Relaxed point defects in HfY4N5 (C2/m)

Each is one defect in a periodic cell, named by the atoms that it adds and removes. Nearby atoms may have rearranged, and its site needn't be the most stable one. Unless it was free, the lattice is the bulk crystal's, which may come from another functional.

O in place of one N atom (Hf8N39OY32), relaxed in r2SCAN:
80
Lattice="4.117 -6.7778 -7.2604 -4.117 -6.7778 7.2604 -3.0548 0 -14.5034" pbc="T T T"
N -0.993 -10.142 -18.132
O -0.993 -6.776 -18.132
N -0.993 -3.41 -18.132
Y 0.045 -6.776 -15.911
N -1.638 -8.466 -15.18
N -1.638 -5.087 -15.181
Hf -3.051 -10.165 -14.502
Hf -3.051 -6.776 -14.498
Hf -3.052 -3.387 -14.502
N 1.174 -6.776 -13.85
Y -0.485 -8.473 -13.065
Y -0.485 -5.079 -13.065
N -2.068 -10.175 -12.44
N -2.06 -6.776 -12.445
N -2.068 -3.377 -12.44
Y -3.543 -11.836 -11.625
Y -3.564 -8.466 -11.61
Y 2.076 -6.776 -11.622
Y -3.564 -5.086 -11.61
Y -3.543 -1.717 -11.625
N 0.534 -8.473 -10.881
N -5.11 -6.776 -10.872
N 0.534 -5.08 -10.881
Y -1.009 -10.165 -10.14
Y -1.008 -6.776 -10.14
Y -1.009 -3.387 -10.14
N -2.534 -11.869 -9.321
N -2.516 -8.471 -9.304
N 3.128 -6.776 -9.316
N -2.516 -5.081 -9.304
N -2.534 -1.683 -9.321
Y -4.092 -10.165 -8.682
Y 1.554 -8.474 -8.697
Y -4.092 -6.776 -8.682
Y 1.554 -5.078 -8.697
Y -4.092 -3.387 -8.682
N -0.117 -10.168 -7.919
N -5.763 -8.47 -7.909
N -0.105 -6.776 -7.912
N -5.763 -5.082 -7.909
N -0.118 -3.384 -7.919
Hf -1.53 -8.475 -7.257
Hf -1.53 -5.077 -7.257
Hf -1.519 -11.856 -7.245
Hf -1.519 -1.697 -7.245
N -2.931 -10.161 -6.582
N 2.706 -8.465 -6.581
N -2.933 -6.776 -6.582
N 2.706 -5.087 -6.581
N -2.931 -3.391 -6.582
Y 1.023 -6.776 -5.851
Y 1.043 -10.165 -5.819
Y -4.596 -8.469 -5.81
Y -4.596 -5.084 -5.81
Y 1.043 -3.387 -5.819
N -0.533 -11.859 -5.198
N -0.515 -8.461 -5.18
N -6.19 -6.776 -5.174
N -0.515 -5.091 -5.181
N -0.533 -1.693 -5.198
Y -2.04 -10.165 -4.361
Y -2.038 -6.776 -4.359
Y -2.04 -3.387 -4.361
N -3.583 -8.47 -3.62
N -3.583 -5.082 -3.62
Y 0.515 -11.864 -2.891
Y 0.494 -8.494 -2.876
Y -5.128 -6.776 -2.882
Y 0.495 -5.058 -2.876
Y 0.515 -1.688 -2.891
N -0.981 -10.155 -2.062
N -0.975 -6.776 -2.066
N -0.981 -3.397 -2.061
Y -2.57 -8.469 -1.43
Y -2.57 -5.084 -1.43
N -4.232 -6.776 -0.659
N -1.402 -8.47 0.669
N -1.402 -5.082 0.669
Y -3.074 -6.776 1.441
Hf -4.115 -6.776 7.257
